Relaxed structures from a DFT study of the Ga vacancy at the threading screw (c-type) dislocation in GaN (P63mc)

They can include metastable forms and reference structures, such as a clean host or a free molecule. Learned potentials proposed many of the starting structures, and made any amorphous part.

The defect in the dipole's cell (Ga335N336, charge -3), relaxed in r2SCAN:
671
Lattice="17.5781 -19.2567 2.5678 20.6375 19.2567 -2.5087 0 0 10.3674" pbc="T T T"
N 15.37 13.298 -1.386
N 16.959 10.541 -1.337
N 23.305 10.564 -1.309
N 24.885 13.33 -1.29
N 20.127 10.562 -1.244
N 18.524 13.329 -1.178
N 21.706 13.329 -1.155
N 23.28 16.094 -0.98
Ga 13.755 8.693 -0.918
Ga 26.524 8.713 -0.908
N 20.098 16.092 -0.928
Ga 15.337 11.463 -0.798
Ga 15.353 5.951 -0.662
Ga 24.948 5.957 -0.717
Ga 16.942 8.712 -0.686
Ga 23.335 8.718 -0.682
Ga 24.92 11.47 -0.738
Ga 20.137 8.722 -0.605
Ga 18.523 11.475 -0.616
Ga 21.723 11.472 -0.598
Ga 16.904 14.238 -0.559
Ga 18.552 5.967 -0.519
Ga 21.749 5.972 -0.535
Ga 23.307 14.22 -0.505
Ga 23.369 3.224 -0.39
Ga 20.105 14.222 -0.45
Ga 16.967 3.215 -0.334
Ga 20.166 3.224 -0.297
N 4.247 3.234 -0.24
Ga 18.487 16.975 -0.215
Ga 21.684 16.967 -0.209
Ga 12.2 0.464 0.022
Ga 15.393 0.471 -0.011
Ga 18.583 0.474 -0.007
Ga 21.765 0.481 -0.011
N 32.81 3.213 0.041
N 7.493 3.222 0.065
N 9.261 0.386 0.238
Ga 2.626 2.286 0.246
Ga 23.439 -2.258 0.349
Ga 5.824 2.281 0.362
Ga 34.447 2.275 0.43
Ga 13.829 -2.278 0.482
Ga 26.76 -2.114 0.542
N 9.052 5.938 0.504
N 31.228 5.962 0.474
N 29.585 3.154 0.627
Ga 24.998 -4.996 0.747
Ga 31.24 2.186 0.724
N 10.62 8.69 0.692
N 29.654 8.729 0.725
N 8.945 -3.142 0.779
N 28.604 -0.905 0.829
N 10.739 3.209 0.81
N 7.423 -5.922 0.919
Ga 12.242 -5.019 0.909
Ga 10.633 -2.243 0.94
Ga 9.05 2.383 0.876
Ga 7.393 5.026 0.877
Ga 32.863 5.012 0.859
N 28.07 5.945 0.889
N 12.224 5.94 0.971
N 13.794 8.699 1.038
N 26.487 8.724 1.049
Ga 10.646 -7.768 1.14
N 31.407 -3.204 1.129
Ga 8.985 7.773 1.149
Ga 28.095 -5.154 1.177
N 24.92 5.934 1.241
N 15.371 11.478 1.158
N 24.894 11.494 1.218
N 5.806 -3.164 1.321
Ga 29.616 -2.495 1.337
N 26.525 3.107 1.255
Ga 29.699 4.959 1.296
N 15.376 5.925 1.296
N 16.959 8.706 1.27
N 20.136 8.717 1.349
N 23.318 8.716 1.273
N 18.539 11.484 1.339
Ga 29.744 -7.818 1.441
Ga 9.057 -4.985 1.363
N 13.804 3.138 1.436
Ga 10.586 5.022 1.391
N 18.554 5.943 1.437
N 21.737 5.95 1.421
N 21.718 11.483 1.356
N 16.942 14.261 1.396
Ga 7.471 -7.775 1.492
Ga 12.166 7.788 1.534
Ga 28.114 7.767 1.521
N 20.118 14.244 1.505
N 23.296 14.252 1.451
N 34.49 -3.144 1.556
N 16.977 3.17 1.623
N 23.341 3.175 1.569
Ga 13.748 10.548 1.645
Ga 31.315 -5.034 1.689
N 7.162 -0.372 1.671
Ga 28.131 2.043 1.656
N 20.159 3.184 1.66
Ga 26.556 4.976 1.749
Ga 26.518 10.549 1.705
N 18.51 17.006 1.741
N 21.693 17.001 1.747
Ga 5.866 -5.035 1.785
N 4.164 -0.393 1.817
N 28.221 0.089 1.813
Ga 15.348 7.791 1.837
Ga 24.94 7.78 1.821
Ga 15.313 13.32 1.842
Ga 7.389 -2.256 1.894
N 1.03 -0.407 1.871
N 32.946 -0.312 1.92
N 15.414 0.398 1.945
N 18.586 0.422 1.95
N 21.761 0.424 1.948
N 24.944 0.377 1.912
Ga 13.758 5.03 1.866
Ga 16.929 10.555 1.892
Ga 23.328 10.551 1.918
Ga 24.915 13.311 1.936
N 36.094 -0.397 1.951
N 12.252 0.291 1.978
Ga 23.358 5.042 2.045
Ga 18.543 7.802 1.99
Ga 21.742 7.802 1.985
Ga 20.125 10.558 1.985
Ga 18.503 13.315 2.048
Ga 12.236 2.221 2.055
Ga 16.959 5.047 2.09
Ga 20.158 5.053 2.144
Ga 21.712 13.305 2.073
Ga 4.236 -2.283 2.196
N 20.204 -2.325 2.248
Ga 32.858 -2.217 2.182
Ga 24.966 2.272 2.203
N 2.624 2.35 2.203
Ga 23.301 16.055 2.246
N 15.402 -16.018 2.33
N 18.612 -16.02 2.267
N 17.016 -2.332 2.274
N 23.396 -2.337 2.313
Ga 8.805 0.342 2.315
Ga 15.391 2.292 2.313
N 5.806 2.375 2.312
Ga 20.088 16.052 2.296
N 13.836 -2.357 2.434
Ga 18.579 2.304 2.384
Ga 21.774 2.305 2.365
N 34.473 2.374 2.386
N 17.008 -13.28 2.515
N 20.214 -13.285 2.519
N 18.612 -5.066 2.48
N 21.805 -5.069 2.52
N 26.614 -2.386 2.537
N 18.611 -10.543 2.611
N 17.013 -7.804 2.632
N 20.211 -7.806 2.614
N 15.418 -5.073 2.585
Ga 2.598 0.46 2.604
Ga 5.714 0.47 2.594
N 13.799 -13.278 2.667
N 23.423 -13.301 2.696
N 21.814 -10.552 2.685
N 15.409 -10.54 2.691
N 23.407 -7.816 2.746
N 24.997 -5.082 2.709
Ga 17.014 -0.447 2.693
Ga 20.192 -0.442 2.686
Ga 23.371 -0.441 2.694
Ga 34.501 0.465 2.735
Ga 37.66 0.461 2.692
N 31.289 2.464 2.676
Ga 17.007 -16.969 2.825
N 13.812 -7.807 2.798
Ga 13.85 -0.455 2.752
Ga 26.525 -0.474 2.752
N 8.965 2.268 2.832
N 7.423 5.054 2.831
N 32.87 5.131 2.806
N 25.011 -10.573 2.915
N 12.2 -10.53 2.913
N 12.229 -5.086 2.862
N 10.677 -2.42 2.9
N 26.589 -7.837 3.025
Ga 18.624 -3.194 2.97
Ga 21.81 -3.188 2.996
Ga 31.439 0.58 3.026
Ga 4.201 3.209 2.987
Ga 15.415 -14.221 3.143
Ga 18.605 -14.219 3.072
N 10.605 -7.767 3.097
N 28.162 -5.113 3.136
Ga 15.448 -3.203 3.065
Ga 24.996 -3.184 3.132
Ga 10.719 -0.534 3.109
N 9.031 7.758 3.106
Ga 21.79 -14.225 3.156
Ga 17.016 -11.465 3.245
Ga 20.201 -11.465 3.245
Ga 17.032 -5.952 3.203
Ga 20.213 -5.946 3.175
N 29.648 5.031 3.25
Ga 15.432 -8.712 3.345
Ga 18.616 -8.706 3.258
Ga 21.796 -8.708 3.32
Ga 23.39 -5.946 3.293
N 9.004 -4.99 3.324
N 29.742 -2.467 3.256
Ga 29.522 -0.539 3.29
Ga 7.377 3.175 3.277
Ga 32.896 3.251 3.268
Ga 13.826 -11.465 3.394
Ga 23.379 -11.476 3.405
N 7.427 -7.755 3.45
N 29.782 -7.807 3.396
Ga 13.853 -5.969 3.385
Ga 12.302 -3.238 3.366
N 10.63 4.969 3.353
Ga 24.964 -8.727 3.534
N 12.207 7.75 3.492
N 28.07 7.789 3.479
Ga 12.235 -8.705 3.572
Ga 26.527 -5.978 3.594
N 31.364 -5.004 3.645
N 13.787 10.531 3.6
Ga 10.643 -11.484 3.679
Ga 10.65 -5.935 3.727
N 5.835 -4.982 3.744
Ga 28.093 -3.237 3.652
N 28.004 2.168 3.657
N 26.477 5.01 3.707
Ga 8.981 5.923 3.728
Ga 31.285 5.942 3.693
N 26.483 10.562 3.662
Ga 29.651 3.148 3.803
N 13.801 4.988 3.823
N 15.377 7.768 3.792
N 24.898 7.791 3.777
N 16.949 10.553 3.847
N 15.347 13.334 3.796
Ga 9.057 -8.707 3.895
Ga 28.147 -8.717 3.861
N 7.421 -2.175 3.853
N 18.548 7.79 3.944
N 21.722 7.797 3.939
Ga 10.573 8.701 3.919
Ga 29.697 8.711 3.95
N 20.125 10.562 3.94
N 23.305 10.561 3.874
N 24.885 13.328 3.893
Ga 29.724 -5.953 4.012
Ga 9.073 -3.168 3.984
N 12.246 2.18 3.999
Ga 10.57 3.139 4.003
N 16.971 5.017 4.045
N 23.311 5.032 4
N 18.519 13.331 4.004
N 21.704 13.329 4.029
Ga 7.469 -5.938 4.145
N 32.898 -2.19 4.145
N 20.142 5.032 4.098
Ga 28.117 5.936 4.118
N 4.242 -2.237 4.153
N 24.879 2.251 4.158
Ga 12.159 5.935 4.197
N 23.276 16.094 4.204
N 15.388 2.252 4.267
N 18.565 2.269 4.338
N 21.735 2.274 4.32
Ga 13.751 8.708 4.264
Ga 26.525 8.71 4.275
N 20.089 16.094 4.255
Ga 31.216 -3.141 4.355
Ga 15.326 11.486 4.381
Ga 24.92 11.468 4.445
Ga 5.883 -3.182 4.545
N 5.846 0.529 4.526
Ga 26.56 3.173 4.45
Ga 15.351 5.956 4.521
Ga 24.949 5.952 4.464
Ga 16.938 8.72 4.497
Ga 23.337 8.715 4.5
N 16.981 -0.484 4.648
N 20.163 -0.48 4.641
N 23.324 -0.488 4.649
N 2.646 0.499 4.557
N 37.685 0.501 4.647
Ga 21.75 5.97 4.649
Ga 20.137 8.722 4.578
Ga 18.52 11.477 4.567
Ga 21.722 11.471 4.585
Ga 16.9 14.238 4.621
N 13.779 -0.502 4.709
N 26.436 -0.511 4.703
N 34.53 0.514 4.694
Ga 13.751 3.203 4.658
Ga 18.551 5.97 4.664
Ga 20.102 14.222 4.734
Ga 23.305 14.22 4.679
N 17.019 -16.907 4.781
Ga 34.437 -3.175 4.757
Ga 16.966 3.217 4.849
Ga 23.361 3.223 4.795
N 18.602 -3.22 4.926
Ga 7.502 -0.409 4.909
Ga 28.184 0.319 4.922
N 4.251 3.236 4.944
Ga 20.164 3.224 4.887
N 18.611 -14.169 5.027
N 15.395 -3.223 5.022
N 21.806 -3.224 4.954
N 31.457 0.726 4.975
Ga 18.476 16.971 4.969
Ga 21.678 16.966 4.974
N 15.42 -14.158 5.097
N 21.802 -14.171 5.109
N 20.212 -5.961 5.13
N 25.015 -3.236 5.107
Ga 1.051 -0.46 5.102
Ga 4.251 -0.454 5.051
N 10.465 -0.404 5.091
Ga 24.921 0.495 5.142
N 17.013 -11.428 5.199
N 20.21 -11.437 5.198
N 18.612 -8.696 5.211
N 17.008 -5.955 5.157
Ga 36.085 -0.457 5.185
Ga 32.881 -0.391 5.223
Ga 12.2 0.465 5.205
Ga 15.393 0.472 5.173
Ga 18.583 0.474 5.178
Ga 21.764 0.479 5.175
N 7.494 3.222 5.248
N 32.893 3.351 5.219
N 13.816 -11.411 5.346
N 15.41 -8.686 5.299
N 21.813 -8.707 5.274
N 13.797 -5.951 5.341
N 23.415 -5.971 5.253
N 12.168 -3.199 5.329
N 23.408 -11.458 5.359
N 9.261 0.385 5.421
Ga 2.631 2.286 5.43
Ga 18.604 -16.045 5.496
N 12.2 -8.686 5.528
N 25.008 -8.733 5.488
N 26.603 -5.978 5.548
Ga 17.017 -2.277 5.503
Ga 20.21 -2.273 5.477
Ga 23.404 -2.263 5.542
Ga 5.826 2.281 5.546
Ga 15.427 -16.04 5.561
N 10.611 -11.447 5.634
N 28.268 -3.169 5.63
Ga 34.459 2.299 5.598
Ga 17.018 -13.289 5.745
Ga 20.196 -13.293 5.749
N 10.588 -5.927 5.686
Ga 18.619 -5.025 5.71
Ga 13.829 -2.278 5.666
N 9.052 5.939 5.687
N 31.244 6.002 5.653
Ga 18.612 -10.535 5.842
N 28.197 -8.737 5.818
Ga 20.209 -7.779 5.844
Ga 15.43 -5.029 5.814
Ga 21.806 -5.021 5.751
Ga 26.566 -2.235 5.778
N 29.6 3.251 5.764
Ga 13.841 -13.273 5.893
Ga 23.376 -13.306 5.923
Ga 15.43 -10.529 5.92
Ga 21.794 -10.54 5.915
N 9.016 -8.693 5.852
Ga 17.024 -7.778 5.862
Ga 31.328 2.366 5.895
N 10.619 8.691 5.875
N 29.651 8.744 5.907
Ga 13.833 -7.782 6.027
Ga 23.392 -7.781 5.978
N 29.789 -5.963 5.965
Ga 24.98 -5.005 5.954
N 8.945 -3.143 5.963
N 10.739 3.209 5.993
Ga 24.977 -10.559 6.142
Ga 12.235 -10.538 6.137
N 7.423 -5.923 6.102
Ga 12.242 -5.019 6.092
Ga 10.632 -2.244 6.123
Ga 9.051 2.381 6.059
Ga 7.393 5.027 6.061
Ga 32.901 5.088 6.052
N 28.06 5.976 6.075
N 12.224 5.94 6.154
N 13.793 8.696 6.22
N 26.481 8.737 6.232
Ga 10.644 -7.77 6.322
Ga 26.563 -7.787 6.252
Ga 28.144 -4.989 6.321
N 31.291 -3.094 6.342
Ga 8.985 7.774 6.331
N 15.376 11.466 6.337
N 26.469 3.186 6.398
N 24.902 5.961 6.42
N 24.892 11.499 6.401
Ga 9.056 -4.986 6.546
N 5.804 -3.165 6.505
Ga 29.713 5.029 6.472
N 15.375 5.923 6.478
N 16.96 8.702 6.452
N 20.135 8.717 6.532
N 23.312 8.725 6.455
N 18.541 11.481 6.522
N 21.717 11.486 6.539
Ga 29.732 -7.777 6.622
N 13.804 3.138 6.62
Ga 10.586 5.022 6.574
N 18.554 5.942 6.62
N 21.732 5.954 6.604
N 16.951 14.252 6.578
N 23.296 14.254 6.635
Ga 7.471 -7.777 6.675
N 34.478 -3.146 6.72
Ga 12.165 7.787 6.717
Ga 28.11 7.791 6.708
N 20.12 14.246 6.688
Ga 31.281 -4.979 6.841
Ga 29.682 -2.103 6.823
N 16.977 3.17 6.807
N 20.159 3.184 6.843
N 23.335 3.187 6.752
Ga 13.75 10.544 6.825
N 7.16 -0.373 6.854
N 28.181 0.396 6.86
Ga 28.142 2.356 6.916
Ga 26.533 5.027 6.946
Ga 26.515 10.558 6.89
N 18.52 17.006 6.925
N 21.696 17.004 6.93
Ga 5.865 -5.036 6.969
N 4.159 -0.394 7.002
Ga 13.758 5.03 7.049
Ga 15.348 7.789 7.02
Ga 24.932 7.797 7.007
Ga 15.33 13.295 7.024
Ga 7.387 -2.256 7.078
N 1.017 -0.408 7.058
N 36.059 -0.399 7.144
N 15.417 0.398 7.129
N 18.593 0.422 7.133
N 21.781 0.425 7.13
N 24.974 0.415 7.09
Ga 16.934 10.548 7.075
Ga 23.325 10.557 7.102
Ga 24.915 13.315 7.12
N 32.866 -0.362 7.187
N 12.253 0.292 7.161
Ga 12.236 2.221 7.239
Ga 23.351 5.052 7.231
Ga 18.543 7.8 7.173
Ga 21.739 7.805 7.169
Ga 20.126 10.557 7.169
Ga 18.511 13.309 7.233
Ga 16.959 5.046 7.273
Ga 20.157 5.053 7.328
Ga 21.713 13.307 7.257
Ga 4.233 -2.284 7.38
N 20.215 -2.323 7.433
Ga 32.859 -2.262 7.373
N 2.62 2.348 7.386
Ga 24.968 2.309 7.401
Ga 23.302 16.058 7.43
N 15.425 -16.002 7.517
N 18.622 -16.016 7.451
N 17.021 -2.331 7.458
N 23.424 -2.323 7.5
N 29.379 -0.226 7.473
Ga 8.803 0.341 7.498
Ga 15.392 2.292 7.497
N 5.804 2.373 7.496
Ga 20.095 16.055 7.482
N 13.838 -2.355 7.618
Ga 18.581 2.304 7.568
Ga 21.776 2.307 7.55
N 34.456 2.359 7.56
N 17.019 -13.271 7.699
N 20.219 -13.282 7.703
N 18.618 -5.062 7.664
N 21.815 -5.061 7.705
N 26.66 -2.349 7.725
N 13.83 -13.23 7.848
N 18.617 -10.537 7.795
N 17.019 -7.796 7.815
N 20.216 -7.801 7.798
N 15.421 -5.07 7.768
Ga 2.59 0.458 7.788
Ga 5.711 0.468 7.777
N 23.425 -13.299 7.88
N 15.421 -10.522 7.873
N 21.817 -10.547 7.869
N 23.412 -7.806 7.932
N 25.01 -5.053 7.906
Ga 13.852 -0.454 7.936
Ga 17.018 -0.446 7.877
Ga 20.205 -0.439 7.87
Ga 23.41 -0.425 7.895
Ga 34.457 0.461 7.929
Ga 37.639 0.457 7.877
Ga 31.258 0.559 7.918
N 31.253 2.458 7.866
Ga 17.018 -16.965 8.009
N 13.816 -7.8 7.981
N 12.23 -5.083 8.045
Ga 26.618 -0.376 7.963
N 8.964 2.267 8.016
N 7.42 5.05 8.014
N 32.869 5.109 8.008
N 25.012 -10.569 8.097
N 12.207 -10.514 8.094
N 10.678 -2.419 8.084
N 26.594 -7.831 8.203
Ga 15.452 -3.201 8.249
Ga 18.632 -3.19 8.155
Ga 21.83 -3.178 8.184
Ga 4.198 3.206 8.17
Ga 15.425 -14.208 8.325
Ga 18.61 -14.216 8.256
Ga 21.792 -14.224 8.339
N 10.605 -7.76 8.28
N 28.195 -5.12 8.262
Ga 10.719 -0.533 8.292
N 9.028 7.75 8.29
Ga 17.022 -11.458 8.429
Ga 20.204 -11.461 8.429
Ga 18.62 -8.701 8.442
Ga 17.036 -5.946 8.387
Ga 20.22 -5.94 8.36
Ga 25.038 -3.141 8.378
N 29.674 5.082 8.432
Ga 15.438 -8.7 8.529
Ga 21.8 -8.702 8.504
Ga 23.401 -5.934 8.484
N 9.003 -4.987 8.508
Ga 12.304 -3.235 8.549
Ga 7.375 3.172 8.461
Ga 32.88 3.219 8.451
N 10.63 4.964 8.536
Ga 23.381 -11.474 8.587
Ga 13.841 -11.435 8.579
N 29.782 -7.807 8.579
N 7.426 -7.749 8.633
Ga 13.856 -5.963 8.568
Ga 24.969 -8.723 8.713
N 12.209 7.741 8.676
N 28.07 7.801 8.665
Ga 12.238 -8.692 8.754
Ga 26.55 -5.971 8.761
N 31.382 -5.047 8.798
Ga 28.153 -3.292 8.842
N 29.838 -2.363 8.792
N 28.063 2.377 8.78
N 13.8 10.507 8.782
N 26.482 10.566 8.846
Ga 10.648 -11.453 8.86
Ga 10.651 -5.93 8.91
N 5.835 -4.979 8.928
N 26.468 5.034 8.9
Ga 8.979 5.916 8.911
Ga 31.299 5.967 8.883
Ga 28.147 -8.717 9.045
N 7.421 -2.173 9.037
Ga 29.684 3.216 9.027
N 13.802 4.984 9.007
N 15.382 7.76 8.976
N 24.894 7.8 8.963
Ga 9.056 -8.696 9.079
N 18.551 7.786 9.127
N 21.722 7.799 9.123
Ga 10.573 8.685 9.103
Ga 29.699 8.715 9.135
Ga 29.732 -5.96 9.207
Ga 9.073 -3.166 9.167
N 12.246 2.178 9.184
Ga 10.569 3.136 9.186
N 16.972 5.014 9.228
N 23.308 5.038 9.184
Ga 7.468 -5.933 9.329
N 4.242 -2.235 9.337
N 32.955 -2.231 9.322
N 24.899 2.278 9.35
N 20.142 5.032 9.282
Ga 28.118 5.942 9.297
Ga 12.159 5.928 9.382
Ga 29.449 -0.534 9.537
N 15.389 2.25 9.451
N 18.566 2.269 9.522
N 21.738 2.279 9.503
Ga 31.345 -3.25 9.569
Ga 5.883 -3.179 9.729
N 2.636 0.499 9.741
N 5.843 0.529 9.71
Ga 26.603 3.163 9.655
N 16.98 -0.484 9.832
N 20.161 -0.478 9.823
N 23.32 -0.473 9.841
N 26.418 -0.516 9.805
N 37.656 0.497 9.83
Ga 13.752 3.201 9.842
N 13.778 -0.503 9.892
N 31.158 0.449 9.914
N 34.453 0.504 9.872
N 17.012 -16.912 9.966
Ga 34.472 -3.194 9.965
N 18.605 -3.219 10.11
N 21.816 -3.218 10.139
Ga 7.501 -0.407 10.093
N 18.609 -14.172 10.211
N 15.396 -3.222 10.205
Ga 4.246 -0.453 10.234
N 15.416 -14.166 10.281
N 21.799 -14.175 10.292
N 17.009 -5.955 10.341
N 20.214 -5.959 10.314
N 25.056 -3.216 10.321
Ga 1.035 -0.458 10.284
N 10.465 -0.404 10.274
Ga 32.796 -0.444 10.329
Ga 24.976 0.479 10.297
N 17.012 -11.432 10.383
N 20.208 -11.439 10.382
N 18.612 -8.696 10.395
N 23.416 -5.972 10.438
Ga 36.044 -0.456 10.365
N 23.401 -11.468 10.541
N 13.815 -11.418 10.534
N 15.41 -8.688 10.484
N 21.81 -8.709 10.458
N 13.798 -5.949 10.525
N 12.168 -3.198 10.513
Ga 15.413 -16.05 10.739
Ga 18.598 -16.049 10.679
N 24.991 -8.76 10.668
N 12.203 -8.681 10.711
N 26.57 -6.059 10.715
Ga 17.019 -2.277 10.686
Ga 20.218 -2.272 10.657
N 10.62 -11.429 10.817
N 28.175 -3.475 10.754
Ga 17.014 -13.294 10.928
Ga 20.194 -13.295 10.932
N 10.588 -5.925 10.87
Ga 18.621 -5.024 10.893
Ga 21.812 -5.017 10.931
Ga 18.61 -10.536 11.025
N 28.194 -8.757 11.003
N 9.017 -8.689 11.036
Ga 17.024 -7.779 11.046
Ga 20.209 -7.778 11.027
Ga 15.431 -5.029 10.998
Ga 13.841 -13.283 11.081
Ga 23.372 -13.313 11.106
Ga 15.429 -10.533 11.106
Ga 21.793 -10.542 11.098
Ga 13.835 -7.78 11.212
Ga 23.391 -7.782 11.158
N 29.803 -6.012 11.167
Ga 24.968 -10.576 11.326
Ga 12.241 -10.53 11.324
Ga 26.541 -7.837 11.437
